Relaxed structures: InP/AlAs0.3125P0.1875Sb0.5 on InP(001)

Each layer is strained to the substrate's lattice, and an alloy is one quasirandom cell.

Bulk AlAs0.3125P0.1875Sb0.5, strained in its (001) plane (16 Al, 5 As, 3 P and 8 Sb atoms), relaxed in r2SCAN+rVV10:
32
Lattice="8.3226 0 0 0 8.3226 0 0 0 11.6976" pbc="T T T"
Al 0.009 4.338 0.568
Al 4.167 4.166 0.744
Al 0.116 8.164 0.679
Al 4.024 8.306 0.855
Sb 6.288 8.274 2.245
Sb 2.026 4.202 2.251
Sb 6.309 4.218 2.252
As 2.01 8.258 2.26
Al 1.953 1.96 3.654
Al 6.386 2.086 3.778
Al 2.024 6.341 3.811
Al 6.296 6.246 3.93
As 0.055 2.056 5.211
Sb 4.126 2.063 5.18
P 0.043 6.267 5.196
As 4.117 6.272 5.18
Al 0.142 4.218 6.49
Al 0.021 8.267 6.549
Al 3.989 4.29 6.627
Al 4.154 8.205 6.688
P 2.018 4.223 7.981
Sb 6.273 4.202 7.988
As 2.039 8.281 7.987
As 6.295 8.254 7.967
Al 2.057 2.133 9.229
Al 6.25 1.945 9.37
Al 1.94 6.212 9.385
Al 6.407 6.351 9.531
Sb 4.11 2.042 10.894
Sb 0.04 2.058 10.907
P 0.058 6.284 10.881
Sb 4.13 6.273 10.893

A superlattice of the two layers (24 Al, 8 As, 24 In, 28 P and 12 Sb atoms), relaxed in r2SCAN:
96
Lattice="8.3226 0 0 0 8.3226 0 0 0 35.2046" pbc="T T T"
In 0.023 4.208 0.662
In 4.141 4.226 0.748
In 0.002 8.275 0.705
In 4.164 8.268 0.791
P 2.058 4.184 2.204
P 6.265 4.181 2.163
P 2.06 8.304 2.216
P 6.268 8.303 2.213
In 6.255 2.093 3.645
In 2.07 2.085 3.659
In 2.064 6.241 3.704
In 6.262 6.228 3.688
P 4.165 2.085 5.119
P 8.32 2.086 5.144
P 4.167 6.239 5.145
P 8.32 6.239 5.181
In 4.164 0.007 6.608
In 8.321 0.011 6.628
In 0.001 4.153 6.633
In 4.162 4.156 6.613
P 2.086 0.004 8.094
P 6.238 0.005 8.093
P 2.086 4.159 8.094
P 6.238 4.159 8.093
In 2.081 2.084 9.571
In 6.242 2.082 9.566
In 2.082 6.241 9.567
In 6.24 6.243 9.562
P 4.165 2.087 11.035
P 8.32 2.086 11.042
P 4.164 6.238 11.041
P 8.319 6.238 11.041
In 4.162 0.006 12.498
In 8.322 0 12.508
In 4.173 4.158 12.519
In 8.309 4.161 12.527
P 2.086 0.008 13.968
P 6.236 0.006 13.974
P 2.084 4.155 13.978
P 6.236 4.154 14.023
In 2.096 6.246 15.426
In 2.082 2.078 15.453
In 6.237 2.054 15.489
In 6.226 6.267 15.462
P 0.017 6.265 16.909
P 0.014 2.062 16.96
P 4.142 2.058 16.981
P 4.144 6.26 16.963
Al 0.008 4.187 18.124
Al 4.153 4.165 18.176
Al 0.073 8.299 18.208
Al 4.074 8.313 18.258
Sb 2.058 4.181 19.739
Sb 6.266 4.192 19.736
As 2.05 8.288 19.684
Sb 6.259 8.3 19.754
Al 1.992 1.947 21.136
Al 2.028 6.359 21.24
Al 6.356 2.092 21.29
Al 6.294 6.24 21.385
P 0.05 6.27 22.639
As 4.112 6.276 22.637
As 0.066 2.055 22.665
Sb 4.122 2.063 22.7
Al 0.145 4.222 23.942
Al 0.023 8.265 24.003
Al 3.985 4.305 24.1
Al 4.152 8.193 24.165
P 2.012 4.228 25.441
Sb 6.277 4.202 25.449
As 6.3 8.247 25.428
As 2.033 8.276 25.449
Al 2.055 2.135 26.682
Al 6.254 1.939 26.828
Al 1.939 6.21 26.843
Al 6.41 6.35 26.992
Sb 4.106 2.038 28.347
P 0.062 6.285 28.334
Sb 4.127 6.271 28.35
Sb 0.045 2.058 28.363
Al 0.009 4.343 29.713
Al 0.13 8.159 29.829
Al 4.167 4.162 29.893
Al 4.004 8.304 30.007
Sb 2.022 4.204 31.396
Sb 6.312 4.226 31.393
As 2.003 8.246 31.441
Sb 6.287 8.265 31.357
Al 1.934 1.974 32.808
Al 6.403 2.07 32.878
Al 2.025 6.314 32.997
Al 6.292 6.262 33.065
Sb 4.15 2.064 34.241
As 0.028 2.058 34.339
P 0.014 6.263 34.332
As 4.144 6.268 34.321
